Relaxed structures from a DFT study of these cases:
- MoOCl4 adsorbed on methylated amorphous SiO2 (a model of SiOCH), with 2.8 Si-CH3 and 1.4 OH per nm²
- the reaction O-H* + MoOCl4 → O-MoOCl3* + HCl on methylated amorphous SiO2 (a model of SiOCH), with 2.8 Si-CH3 and 1.4 OH per nm²
- the reaction O-H* + MoOCl4 → O-MoCl4(OH)* on methylated amorphous SiO2 (a model of SiOCH), with 2.8 Si-CH3 and 1.4 OH per nm²

They can include metastable forms and reference structures, such as a clean host or a free molecule. Learned potentials proposed many of the starting structures, and made any amorphous part.

A slab (C4Cl4H20MoO57Si29), relaxed in r2SCAN+rVV10 with the first 34 atoms held:
115
Lattice="12.0481 0 0 -0.1842 12.0409 0 0 0 30" pbc="T T F"
H 6.495 8.504 6
H 1.397 2.37 6.221
H 5.891 4.253 6.189
H 11.44 11.547 6.236
O 0.269 11.59 6.618
O 0.771 2.226 6.933
O 8.161 3.645 7.092
H 10.634 4.226 7.212
Si 6.606 3.958 7.436
Si 6.571 8.685 7.449
Si 0.771 0.764 7.654
O 7.192 10.182 7.744
H 2.94 4.14 7.884
Si 9.444 3.98 8.027
O 5.941 2.668 8.148
O 7.549 7.546 8.092
O 5.076 8.57 8.086
O 2.237 0.405 8.21
O 6.488 5.182 8.481
O 9.145 0.083 8.704
O 11.695 0.874 8.784
O 9.067 5.368 8.81
O 3.884 10.753 8.875
O 9.703 2.679 8.951
Si 7.654 6.183 8.968
Si 7.948 10.878 9
Si 3.326 0.06 9.346
Si 10.2 1.178 9.301
Si 4.285 9.267 9.312
O 8.806 9.659 9.647
O 2.968 8.441 9.835
O 6.863 11.426 10.101
O 5.329 9.28 10.562
O 2.308 11.819 10.685
Si 3.017 4.298 9.329
O 3.016 5.893 9.465
O 4.472 1.164 9.661
Si 5.365 2.514 9.668
O 4.385 3.746 9.99
O 1.804 3.593 10.145
O 7.31 6.461 10.518
Si 2.85 7.022 10.578
O 6.536 2.622 10.803
O 10.33 1.095 10.905
Si 9.202 9.482 11.213
O 1.404 6.784 11.279
O 11.729 3.273 11.538
O 10.68 10.03 11.49
O 4.135 7.031 11.581
Si 1.303 3.314 11.661
O 9.021 7.968 11.718
Si 7.092 11.468 11.715
Si 10.464 2.353 11.914
O 9.034 3.165 11.859
Si 4.969 8.4 11.918
Si 7.576 2.412 12.031
Si 7.676 7.092 11.954
Si 2.006 0.288 12.136
O 7.94 0.848 12.061
O 8.178 10.354 12.096
O 1.957 1.924 12.213
O 0.316 11.824 12.348
O 6.41 7.966 12.515
O 1.698 4.571 12.637
Si 1.162 6.116 12.745
O 5.864 11.27 12.743
Si 11.43 10.602 12.799
O 3.98 9.251 12.864
O 8.006 5.97 13.043
O 0.245 9.349 13.328
O 2.739 11.612 13.26
O 10.752 1.843 13.413
O 11.706 6.107 13.357
O 7.067 2.765 13.527
H 9.17 3.899 13.741
O 1.937 7.172 13.721
O 10.386 11.255 13.883
Si 3.358 10.277 13.959
Si 1.14 8.465 14.357
Si 5.962 11.253 14.412
Si 10.285 0.709 14.462
O 9.144 4.277 14.631
Si 8.499 5.784 14.587
H 7.052 9.127 14.749
H 8.277 10.386 14.71
O 8.762 1.034 14.84
O 6.211 0.739 14.916
Si 7.352 1.884 14.91
Si 11.314 6.455 14.94
O 2.275 9.483 14.874
O 4.532 10.712 14.95
O 9.728 6.8 14.96
C 7.276 10.149 15.059
H 6.213 5.562 15.437
O 0.094 7.806 15.397
C 7.111 6.099 15.744
H 6.882 7.166 15.743
O 11.25 0.89 15.789
H 11.31 4.162 15.784
H 11.531 1.798 15.963
H 0.852 4.928 16.003
C 11.82 5.084 16.057
H 7.267 10.189 16.151
H 6.301 3.471 16.436
C 7.168 2.812 16.476
H 8.047 3.392 16.741
H 7.356 5.817 16.768
Cl 10.541 10.106 17.003
H 11.574 5.319 17.095
Cl 1.396 11.552 17.185
H 6.985 2.078 17.262
Mo 11.367 11.955 18.066
Cl 9.376 0.67 18.302
Cl 0.157 2.14 18.342
O 11.605 11.384 19.597

A slab (C4Cl4H20MoO57Si29), relaxed in r2SCAN+rVV10 with the first 34 atoms held:
115
Lattice="12.0481 0 0 -0.1842 12.0409 0 0 0 30" pbc="T T F"
H 6.495 8.504 6
H 1.397 2.37 6.221
H 5.891 4.253 6.189
H 11.44 11.547 6.236
O 0.269 11.59 6.618
O 0.771 2.226 6.933
O 8.161 3.645 7.092
H 10.634 4.226 7.212
Si 6.606 3.958 7.436
Si 6.571 8.685 7.449
Si 0.771 0.764 7.654
O 7.192 10.182 7.744
H 2.94 4.14 7.884
Si 9.444 3.98 8.027
O 5.941 2.668 8.148
O 7.549 7.546 8.092
O 5.076 8.57 8.086
O 2.237 0.405 8.21
O 6.488 5.182 8.481
O 9.145 0.083 8.704
O 11.695 0.874 8.784
O 9.067 5.368 8.81
O 3.884 10.753 8.875
O 9.703 2.679 8.951
Si 7.654 6.183 8.968
Si 7.948 10.878 9
Si 3.326 0.06 9.346
Si 10.2 1.178 9.301
Si 4.285 9.267 9.312
O 8.806 9.659 9.647
O 2.968 8.441 9.835
O 6.863 11.426 10.101
O 5.329 9.28 10.562
O 2.308 11.819 10.685
Si 3.011 4.296 9.331
O 3.009 5.891 9.465
O 4.474 1.164 9.664
Si 5.366 2.516 9.67
O 4.379 3.744 9.991
O 1.799 3.595 10.154
O 7.31 6.466 10.516
Si 2.854 7.022 10.578
O 6.538 2.642 10.806
O 10.327 1.083 10.904
Si 9.203 9.488 11.214
O 1.412 6.794 11.288
O 10.678 10.041 11.486
O 11.73 3.245 11.558
O 4.142 7.027 11.576
Si 1.3 3.31 11.671
O 9.025 7.973 11.72
Si 7.089 11.47 11.716
Si 10.469 2.317 11.942
O 9.047 3.15 11.886
Si 4.976 8.395 11.917
O 7.932 0.853 12.039
Si 7.577 2.416 12.034
Si 7.682 7.093 11.951
Si 2.013 0.291 12.133
O 8.174 10.355 12.099
O 1.977 1.927 12.221
O 0.324 11.831 12.347
O 6.416 7.965 12.516
O 1.682 4.573 12.644
Si 1.156 6.123 12.748
Si 11.442 10.602 12.793
O 5.866 11.284 12.756
O 3.988 9.233 12.878
O 8.008 5.963 13.03
O 2.757 11.598 13.238
O 11.691 6.138 13.337
O 0.28 9.343 13.279
O 10.765 1.791 13.429
O 7.055 2.757 13.532
H 9.21 3.891 13.711
O 1.933 7.161 13.745
O 10.434 11.229 13.913
Si 3.36 10.269 13.957
Si 1.135 8.471 14.347
Si 5.954 11.267 14.425
Si 10.284 0.683 14.512
O 9.179 4.271 14.6
Si 8.502 5.759 14.571
H 8.26 10.364 14.712
O 8.719 0.953 14.758
Cl 3.914 3.335 14.835
H 7.009 9.129 14.773
Si 7.365 1.859 14.901
Si 11.3 6.475 14.922
O 2.261 9.497 14.879
O 6.179 0.752 14.951
O 9.709 6.793 14.965
O 4.524 10.714 14.956
C 7.258 10.148 15.072
H 6.224 5.448 15.416
O 0.059 7.844 15.38
H 11.469 4.141 15.696
C 7.094 6.032 15.719
H 6.812 7.087 15.694
O 10.992 0.908 15.943
Cl 2.182 0.954 15.934
H 11.945 0.807 16.031
H 0.919 5.072 15.963
C 11.874 5.104 16.008
H 7.256 10.195 16.163
C 7.358 2.762 16.496
H 6.55 3.487 16.572
H 8.304 3.268 16.671
H 7.345 5.782 16.75
Mo 3.195 2.785 16.92
H 11.601 5.276 17.051
H 7.211 2.015 17.279
Cl 3.532 4.977 17.5
O 4.457 2.045 17.683
Cl 1.452 2.768 18.392

A slab (C4Cl4H20MoO57Si29), relaxed in r2SCAN+rVV10 with the first 34 atoms held:
115
Lattice="12.0481 0 0 -0.1842 12.0409 0 0 0 30" pbc="T T F"
H 6.495 8.504 6
H 1.397 2.37 6.221
H 5.891 4.253 6.189
H 11.44 11.547 6.236
O 0.269 11.59 6.618
O 0.771 2.226 6.933
O 8.161 3.645 7.092
H 10.634 4.226 7.212
Si 6.606 3.958 7.436
Si 6.571 8.685 7.449
Si 0.771 0.764 7.654
O 7.192 10.182 7.744
H 2.94 4.14 7.884
Si 9.444 3.98 8.027
O 5.941 2.668 8.148
O 7.549 7.546 8.092
O 5.076 8.57 8.086
O 2.237 0.405 8.21
O 6.488 5.182 8.481
O 9.145 0.083 8.704
O 11.695 0.874 8.784
O 9.067 5.368 8.81
O 3.884 10.753 8.875
O 9.703 2.679 8.951
Si 7.654 6.183 8.968
Si 7.948 10.878 9
Si 3.326 0.06 9.346
Si 10.2 1.178 9.301
Si 4.285 9.267 9.312
O 8.806 9.659 9.647
O 2.968 8.441 9.835
O 6.863 11.426 10.101
O 5.329 9.28 10.562
O 2.308 11.819 10.685
Si 3.013 4.295 9.331
O 3.011 5.89 9.466
O 4.473 1.163 9.66
Si 5.365 2.514 9.669
O 4.381 3.743 9.99
O 1.798 3.598 10.151
O 7.312 6.454 10.521
Si 2.854 7.022 10.575
O 6.531 2.624 10.811
O 10.322 1.085 10.903
Si 9.195 9.48 11.215
O 1.411 6.803 11.282
O 11.714 3.261 11.533
O 10.673 10.021 11.494
O 4.137 7.028 11.58
Si 1.284 3.312 11.663
O 9.018 7.966 11.72
Si 7.087 11.47 11.714
Si 10.456 2.333 11.926
O 9.032 3.158 11.864
Si 4.972 8.396 11.915
Si 7.573 2.411 12.038
Si 7.678 7.084 11.958
Si 1.994 0.288 12.131
O 7.935 0.847 12.062
O 8.164 10.348 12.097
O 1.947 1.923 12.212
O 0.309 11.813 12.336
O 6.409 7.957 12.516
O 1.66 4.577 12.639
Si 1.143 6.127 12.735
O 5.847 11.285 12.733
Si 11.42 10.598 12.802
O 3.983 9.245 12.865
O 8.013 5.972 13.055
O 11.675 6.182 13.315
O 0.238 9.341 13.335
O 2.722 11.605 13.257
O 10.749 1.823 13.416
O 7.071 2.76 13.54
H 9.192 3.876 13.746
O 1.913 7.154 13.75
Si 3.352 10.274 13.949
O 10.394 11.24 13.898
Si 1.131 8.463 14.362
Si 5.945 11.26 14.4
Si 10.32 0.706 14.507
O 9.165 4.264 14.63
Si 8.509 5.761 14.595
H 7.019 9.115 14.659
H 8.245 10.376 14.71
O 8.77 1.009 14.836
O 6.217 0.735 14.929
Si 7.376 1.867 14.914
Si 11.322 6.436 14.922
O 2.278 9.469 14.868
O 4.514 10.729 14.945
O 9.739 6.77 14.993
C 7.237 10.12 15.023
O 0.069 7.827 15.433
H 11.576 4.071 15.508
H 6.23 5.521 15.472
O 11.236 0.937 15.814
H 1.015 4.993 15.784
C 7.127 6.068 15.762
H 6.89 7.134 15.758
C -0.074 5.013 15.886
H 7.19 10.107 16.114
H 11.619 0.183 16.273
C 7.236 2.774 16.499
H 6.342 3.397 16.528
H 8.108 3.385 16.714
H 7.391 5.795 16.784
H 11.747 5.082 16.949
Cl 9.906 9.831 17.017
H 7.135 2.02 17.283
Cl 0.869 10.657 17.333
Mo 11.647 8.915 18.183
Cl 10.395 6.997 18.317
Cl 1.509 7.679 18.299
O 11.448 9.468 19.724

A slab (C4Cl4H20MoO57Si29), relaxed in r2SCAN+rVV10 with the first 34 atoms held:
115
Lattice="12.0481 0 0 -0.1842 12.0409 0 0 0 30" pbc="T T F"
H 6.495 8.504 6
H 1.397 2.37 6.221
H 5.891 4.253 6.189
H 11.44 11.547 6.236
O 0.269 11.59 6.618
O 0.771 2.226 6.933
O 8.161 3.645 7.092
H 10.634 4.226 7.212
Si 6.606 3.958 7.436
Si 6.571 8.685 7.449
Si 0.771 0.764 7.654
O 7.192 10.182 7.744
H 2.94 4.14 7.884
Si 9.444 3.98 8.027
O 5.941 2.668 8.148
O 7.549 7.546 8.092
O 5.076 8.57 8.086
O 2.237 0.405 8.21
O 6.488 5.182 8.481
O 9.145 0.083 8.704
O 11.695 0.874 8.784
O 9.067 5.368 8.81
O 3.884 10.753 8.875
O 9.703 2.679 8.951
Si 7.654 6.183 8.968
Si 7.948 10.878 9
Si 3.326 0.06 9.346
Si 10.2 1.178 9.301
Si 4.285 9.267 9.312
O 8.806 9.659 9.647
O 2.968 8.441 9.835
O 6.863 11.426 10.101
O 5.329 9.28 10.562
O 2.308 11.819 10.685
Si 3.022 4.299 9.329
O 3.015 5.893 9.466
O 4.471 1.165 9.661
Si 5.368 2.513 9.67
O 4.39 3.748 9.99
O 1.811 3.59 10.145
O 7.309 6.458 10.517
Si 2.848 7.023 10.58
O 6.535 2.616 10.812
O 10.33 1.095 10.903
Si 9.197 9.479 11.215
O 1.404 6.785 11.282
O 11.726 3.282 11.521
O 10.671 10.034 11.498
O 4.133 7.032 11.582
Si 1.3 3.318 11.659
O 9.019 7.965 11.716
Si 7.09 11.467 11.716
Si 10.467 2.356 11.906
O 9.033 3.16 11.868
Si 4.968 8.4 11.918
Si 7.575 2.405 12.041
Si 7.675 7.087 11.954
Si 2.002 0.288 12.134
O 7.947 0.843 12.063
O 8.168 10.346 12.098
O 1.946 1.924 12.216
O 0.313 11.822 12.349
O 6.408 7.961 12.512
O 1.692 4.572 12.638
O 5.86 11.279 12.742
Si 1.158 6.12 12.75
Si 11.427 10.601 12.806
O 3.98 9.253 12.864
O 8.003 5.965 13.042
O 0.245 9.347 13.324
O 2.735 11.615 13.26
O 10.782 1.838 13.396
O 11.702 6.111 13.359
O 7.068 2.749 13.541
H 9.181 3.894 13.724
O 1.932 7.175 13.728
O 10.394 11.259 13.9
Si 3.354 10.278 13.959
Si 1.134 8.468 14.363
Si 5.966 11.237 14.411
Si 10.308 0.725 14.463
O 9.156 4.266 14.615
Si 8.502 5.769 14.585
H 7.089 9.106 14.602
O 8.791 1.043 14.849
H 8.277 10.389 14.798
O 6.247 0.712 14.939
Si 7.37 1.873 14.925
Si 11.311 6.454 14.946
O 2.268 9.49 14.876
O 4.528 10.718 14.948
O 9.722 6.791 14.963
C 7.258 10.094 15.033
O 0.08 7.816 15.399
H 6.235 5.467 15.463
H -0.023 1.57 15.619
C 7.107 6.059 15.741
H 6.825 7.112 15.702
O 11.284 0.972 15.774
H 11.35 4.149 15.78
H 0.871 4.956 16.006
C 11.835 5.084 16.055
H 7.158 10.017 16.118
C 7.198 2.774 16.507
H 6.235 3.283 16.568
H 7.998 3.482 16.696
H 7.371 5.828 16.774
H 11.582 5.306 17.093
H 7.218 2.015 17.294
Cl 0.325 10.639 17.285
Cl 1.353 1.675 17.737
Cl 9.288 11.437 17.691
Mo 11.479 0.428 18.149
Cl 10.335 2.427 18.335
O 11.662 0.101 19.758

A slab (C4Cl4H20MoO57Si29), relaxed in r2SCAN+rVV10 with the first 34 atoms held:
115
Lattice="12.0481 0 0 -0.1842 12.0409 0 0 0 30" pbc="T T F"
H 6.495 8.504 6
H 1.397 2.37 6.221
H 5.891 4.253 6.189
H 11.44 11.547 6.236
O 0.269 11.59 6.618
O 0.771 2.226 6.933
O 8.161 3.645 7.092
H 10.634 4.226 7.212
Si 6.606 3.958 7.436
Si 6.571 8.685 7.449
Si 0.771 0.764 7.654
O 7.192 10.182 7.744
H 2.94 4.14 7.884
Si 9.444 3.98 8.027
O 5.941 2.668 8.148
O 7.549 7.546 8.092
O 5.076 8.57 8.086
O 2.237 0.405 8.21
O 6.488 5.182 8.481
O 9.145 0.083 8.704
O 11.695 0.874 8.784
O 9.067 5.368 8.81
O 3.884 10.753 8.875
O 9.703 2.679 8.951
Si 7.654 6.183 8.968
Si 7.948 10.878 9
Si 3.326 0.06 9.346
Si 10.2 1.178 9.301
Si 4.285 9.267 9.312
O 8.806 9.659 9.647
O 2.968 8.441 9.835
O 6.863 11.426 10.101
O 5.329 9.28 10.562
O 2.308 11.819 10.685
Si 3.018 4.299 9.329
O 3.016 5.893 9.465
O 4.472 1.164 9.661
Si 5.365 2.514 9.668
O 4.385 3.746 9.99
O 1.805 3.594 10.146
O 7.31 6.461 10.518
Si 2.85 7.022 10.578
O 6.537 2.622 10.803
O 10.331 1.096 10.905
Si 9.202 9.481 11.213
O 1.405 6.783 11.28
O 11.73 3.274 11.539
O 10.68 10.03 11.488
O 4.136 7.032 11.581
Si 1.304 3.315 11.662
O 9.021 7.968 11.718
Si 7.093 11.469 11.715
Si 10.465 2.354 11.915
O 9.035 3.165 11.861
Si 4.97 8.4 11.918
Si 7.577 2.412 12.031
Si 7.676 7.091 11.954
Si 2.006 0.289 12.135
O 7.942 0.848 12.06
O 8.177 10.353 12.096
O 1.958 1.924 12.213
O 0.316 11.825 12.347
O 6.411 7.965 12.515
O 1.7 4.57 12.639
Si 1.164 6.116 12.747
O 5.865 11.272 12.743
Si 11.431 10.601 12.796
O 3.981 9.251 12.864
O 8.007 5.968 13.041
O 0.248 9.349 13.323
O 2.74 11.613 13.26
O 10.755 1.842 13.413
O 11.708 6.103 13.36
O 7.066 2.765 13.527
H 9.178 3.9 13.744
O 1.938 7.173 13.722
O 10.385 11.254 13.88
Si 3.358 10.278 13.959
Si 1.141 8.467 14.355
Si 5.963 11.253 14.412
Si 10.285 0.707 14.459
O 9.147 4.278 14.632
Si 8.5 5.784 14.586
H 7.06 9.127 14.726
H 8.278 10.392 14.718
O 8.761 1.035 14.836
O 6.213 0.737 14.92
Si 7.352 1.884 14.91
Si 11.313 6.458 14.941
O 2.274 9.485 14.874
O 4.532 10.713 14.95
O 9.726 6.804 14.956
C 7.276 10.145 15.054
H 6.213 5.564 15.435
O 0.093 7.811 15.395
C 7.111 6.1 15.742
H 6.883 7.168 15.739
O 11.245 0.88 15.79
H 11.327 4.166 15.799
H 11.52 1.788 15.974
H 0.852 4.959 16.038
C 11.817 5.099 16.071
H 7.257 10.168 16.147
H 6.302 3.473 16.434
C 7.169 2.814 16.476
H 8.048 3.396 16.738
H 7.354 5.82 16.767
Cl 10.544 10.079 16.981
H 11.549 5.34 17.102
Cl 1.382 11.553 17.203
H 6.987 2.082 17.264
Mo 11.339 11.929 18.062
Cl 9.336 0.613 18.282
Cl 0.096 2.121 18.363
O 11.57 11.35 19.592

A slab (C4Cl4H20MoO57Si29), relaxed in r2SCAN+rVV10 with the first 34 atoms held:
115
Lattice="12.0481 0 0 -0.1842 12.0409 0 0 0 30" pbc="T T F"
H 6.495 8.504 6
H 1.397 2.37 6.221
H 5.891 4.253 6.189
H 11.44 11.547 6.236
O 0.269 11.59 6.618
O 0.771 2.226 6.933
O 8.161 3.645 7.092
H 10.634 4.226 7.212
Si 6.606 3.958 7.436
Si 6.571 8.685 7.449
Si 0.771 0.764 7.654
O 7.192 10.182 7.744
H 2.94 4.14 7.884
Si 9.444 3.98 8.027
O 5.941 2.668 8.148
O 7.549 7.546 8.092
O 5.076 8.57 8.086
O 2.237 0.405 8.21
O 6.488 5.182 8.481
O 9.145 0.083 8.704
O 11.695 0.874 8.784
O 9.067 5.368 8.81
O 3.884 10.753 8.875
O 9.703 2.679 8.951
Si 7.654 6.183 8.968
Si 7.948 10.878 9
Si 3.326 0.06 9.346
Si 10.2 1.178 9.301
Si 4.285 9.267 9.312
O 8.806 9.659 9.647
O 2.968 8.441 9.835
O 6.863 11.426 10.101
O 5.329 9.28 10.562
O 2.308 11.819 10.685
Si 3.015 4.296 9.33
O 3.018 5.891 9.462
O 4.473 1.162 9.659
Si 5.365 2.512 9.668
O 4.382 3.742 9.991
O 1.799 3.601 10.151
O 7.311 6.454 10.52
Si 2.857 7.022 10.573
O 6.532 2.618 10.809
O 10.321 1.086 10.904
Si 9.195 9.478 11.215
O 1.412 6.798 11.276
O 11.715 3.262 11.535
O 10.673 10.021 11.495
O 4.138 7.028 11.579
Si 1.286 3.313 11.663
O 9.017 7.964 11.72
Si 7.087 11.468 11.714
Si 10.455 2.336 11.923
O 9.03 3.158 11.863
Si 4.971 8.397 11.916
Si 7.572 2.41 12.037
Si 7.676 7.083 11.957
Si 1.995 0.287 12.132
O 7.934 0.844 12.074
O 8.164 10.346 12.096
O 1.947 1.923 12.212
O 0.31 11.813 12.339
O 6.409 7.957 12.516
O 1.661 4.578 12.64
Si 1.145 6.13 12.732
O 5.847 11.279 12.731
Si 11.416 10.601 12.805
O 3.98 9.244 12.865
O 8.007 5.965 13.052
O 11.676 6.178 13.308
O 0.225 9.344 13.346
O 2.727 11.607 13.256
O 10.742 1.828 13.417
O 7.066 2.766 13.536
O 1.912 7.162 13.742
H 9.184 3.874 13.764
O 10.377 11.253 13.883
Si 3.35 10.274 13.951
Si 1.126 8.465 14.367
Si 5.947 11.255 14.398
Si 10.307 0.705 14.502
O 9.147 4.264 14.647
Si 8.5 5.768 14.595
H 7.043 9.121 14.656
H 8.256 10.392 14.722
O 6.219 0.733 14.919
O 8.775 1.049 14.874
Si 7.359 1.88 14.914
Si 11.316 6.439 14.912
O 2.273 9.474 14.869
O 4.517 10.724 14.945
O 9.734 6.776 14.973
C 7.247 10.127 15.025
H 11.597 4.072 15.407
O 0.072 7.813 15.432
H 6.223 5.536 15.481
H 6.882 7.154 15.742
O 11.263 0.781 15.805
C 7.121 6.088 15.761
H 0.987 5.008 15.855
C 11.942 4.997 15.87
H 7.195 10.109 16.116
H 11.164 1.526 16.4
C 7.177 2.792 16.494
H 6.272 3.4 16.5
H 8.03 3.424 16.725
H 7.388 5.833 16.786
H 11.624 5.017 16.912
Cl 9.926 9.821 17.072
H 7.07 2.042 17.281
Cl 0.941 10.487 17.491
Cl 10.282 6.948 18.312
Mo 11.609 8.849 18.265
Cl 1.373 7.453 18.414
O 11.376 9.368 19.814

A slab (C4H20O56Si29), relaxed in r2SCAN+rVV10 with the first 34 atoms held:
109
Lattice="12.0481 0 0 -0.1842 12.0409 0 0 0 30" pbc="T T F"
H 6.495 8.504 6
H 1.397 2.37 6.221
H 5.891 4.253 6.189
H 11.44 11.547 6.236
O 0.269 11.59 6.618
O 0.771 2.226 6.933
O 8.161 3.645 7.092
H 10.634 4.226 7.212
Si 6.606 3.958 7.436
Si 6.571 8.685 7.449
Si 0.771 0.764 7.654
O 7.192 10.182 7.744
H 2.94 4.14 7.884
Si 9.444 3.98 8.027
O 5.941 2.668 8.148
O 7.549 7.546 8.092
O 5.076 8.57 8.086
O 2.237 0.405 8.21
O 6.488 5.182 8.481
O 9.145 0.083 8.704
O 11.695 0.874 8.784
O 9.067 5.368 8.81
O 3.884 10.753 8.875
O 9.703 2.679 8.951
Si 7.654 6.183 8.968
Si 7.948 10.878 9
Si 3.326 0.06 9.346
Si 10.2 1.178 9.301
Si 4.285 9.267 9.312
O 8.806 9.659 9.647
O 2.968 8.441 9.835
O 6.863 11.426 10.101
O 5.329 9.28 10.562
O 2.308 11.819 10.685
Si 3.015 4.298 9.331
O 3.012 5.892 9.468
O 4.473 1.163 9.661
Si 5.366 2.514 9.669
O 4.383 3.744 9.99
O 1.801 3.598 10.151
O 7.307 6.463 10.516
Si 2.85 7.023 10.58
O 6.537 2.624 10.808
O 10.323 1.087 10.904
Si 9.204 9.481 11.212
O 1.407 6.793 11.288
O 11.727 3.259 11.544
O 10.683 10.026 11.477
O 4.136 7.032 11.582
Si 1.299 3.315 11.667
O 9.02 7.968 11.719
Si 7.093 11.465 11.714
Si 10.466 2.333 11.927
O 9.038 3.156 11.869
Si 4.968 8.401 11.919
Si 7.577 2.412 12.035
Si 7.675 7.091 11.951
Si 2.007 0.293 12.134
O 7.932 0.846 12.07
O 8.179 10.352 12.095
O 1.967 1.928 12.214
O 0.315 11.832 12.335
O 6.409 7.964 12.517
O 1.684 4.575 12.643
O 5.863 11.261 12.741
Si 1.156 6.123 12.751
Si 11.435 10.604 12.784
O 3.976 9.247 12.869
O 8.005 5.962 13.034
O 0.269 9.353 13.293
O 2.74 11.615 13.259
O 10.753 1.818 13.419
O 11.694 6.128 13.352
O 7.069 2.764 13.535
O 1.927 7.171 13.742
H 9.203 3.883 13.752
O 10.392 11.238 13.872
Si 3.353 10.279 13.959
Si 1.133 8.479 14.352
Si 5.964 11.242 14.406
Si 10.315 0.688 14.494
O 9.16 4.275 14.634
Si 8.497 5.772 14.576
H 7.071 9.116 14.696
H 8.281 10.388 14.73
O 6.227 0.725 14.921
O 8.781 1.036 14.858
Si 7.368 1.871 14.906
Si 11.301 6.481 14.932
O 2.265 9.497 14.882
O 4.533 10.711 14.949
O 9.709 6.802 14.961
C 7.275 10.128 15.047
H 6.223 5.472 15.428
O 0.061 7.847 15.386
H 11.432 4.162 15.704
C 7.092 6.061 15.722
H 6.811 7.116 15.682
O 11.254 0.75 15.811
C 11.836 5.115 16.044
H 0.878 5.054 16.058
H 7.238 10.127 16.139
H 11.142 1.489 16.411
C 7.197 2.78 16.49
H 6.272 3.356 16.518
H 8.033 3.441 16.699
H 7.344 5.826 16.756
H 11.501 5.295 17.068
H 7.135 2.027 17.278

A slab (C4H20O56Si29), relaxed in r2SCAN+rVV10 with the first 34 atoms held:
109
Lattice="12.0481 0 0 -0.1842 12.0409 0 0 0 30" pbc="T T F"
H 6.495 8.504 6
H 1.397 2.37 6.221
H 5.891 4.253 6.189
H 11.44 11.547 6.236
O 0.269 11.59 6.618
O 0.771 2.226 6.933
O 8.161 3.645 7.092
H 10.634 4.226 7.212
Si 6.606 3.958 7.436
Si 6.571 8.685 7.449
Si 0.771 0.764 7.654
O 7.192 10.182 7.744
H 2.94 4.14 7.884
Si 9.444 3.98 8.027
O 5.941 2.668 8.148
O 7.549 7.546 8.092
O 5.076 8.57 8.086
O 2.237 0.405 8.21
O 6.488 5.182 8.481
O 9.145 0.083 8.704
O 11.695 0.874 8.784
O 9.067 5.368 8.81
O 3.884 10.753 8.875
O 9.703 2.679 8.951
Si 7.654 6.183 8.968
Si 7.948 10.878 9
Si 3.326 0.06 9.346
Si 10.2 1.178 9.301
Si 4.285 9.267 9.312
O 8.806 9.659 9.647
O 2.968 8.441 9.835
O 6.863 11.426 10.101
O 5.329 9.28 10.562
O 2.308 11.819 10.685
Si 3.015 4.298 9.331
O 3.014 5.892 9.467
O 4.473 1.163 9.661
Si 5.366 2.514 9.669
O 4.383 3.744 9.99
O 1.801 3.599 10.15
O 7.307 6.462 10.517
Si 2.851 7.023 10.579
O 6.536 2.625 10.807
O 10.323 1.087 10.904
Si 9.203 9.481 11.213
O 1.408 6.792 11.286
O 11.726 3.261 11.542
O 10.681 10.026 11.481
O 4.136 7.032 11.582
Si 1.298 3.314 11.666
O 9.019 7.967 11.72
Si 7.092 11.466 11.714
Si 10.465 2.335 11.926
O 9.038 3.157 11.867
Si 4.968 8.402 11.919
Si 7.577 2.412 12.034
Si 7.674 7.091 11.952
Si 2.005 0.292 12.134
O 7.932 0.847 12.068
O 8.178 10.352 12.096
O 1.964 1.927 12.213
O 0.315 11.828 12.336
O 6.409 7.964 12.517
O 1.684 4.575 12.643
Si 1.157 6.123 12.749
O 5.862 11.264 12.741
Si 11.433 10.602 12.789
O 3.975 9.247 12.869
O 8.002 5.963 13.036
O 11.694 6.13 13.348
O 0.265 9.35 13.299
O 2.738 11.614 13.259
O 10.753 1.82 13.417
O 7.07 2.764 13.535
H 9.201 3.883 13.748
O 1.929 7.171 13.739
O 10.393 11.237 13.879
Si 3.353 10.278 13.959
Si 1.134 8.476 14.354
Si 5.963 11.245 14.407
Si 10.315 0.69 14.493
O 9.162 4.275 14.631
Si 8.499 5.772 14.577
H 7.057 9.116 14.718
H 8.278 10.38 14.712
O 8.777 1.031 14.849
O 6.223 0.728 14.92
Si 7.369 1.87 14.904
Si 11.302 6.477 14.929
O 2.265 9.496 14.882
O 4.532 10.712 14.949
O 9.712 6.801 14.96
C 7.275 10.132 15.049
H 6.222 5.486 15.435
O 0.066 7.839 15.39
H 11.47 4.147 15.643
C 7.102 6.058 15.732
H 6.835 7.117 15.714
O 11.252 0.765 15.81
C 11.836 5.098 16.028
H 0.878 5.065 16.081
H 7.253 10.15 16.141
H 11.211 1.563 16.339
C 7.208 2.776 16.49
H 6.289 3.361 16.523
H 8.051 3.428 16.699
H 7.356 5.801 16.76
H 11.458 5.237 17.044
H 7.142 2.021 17.277
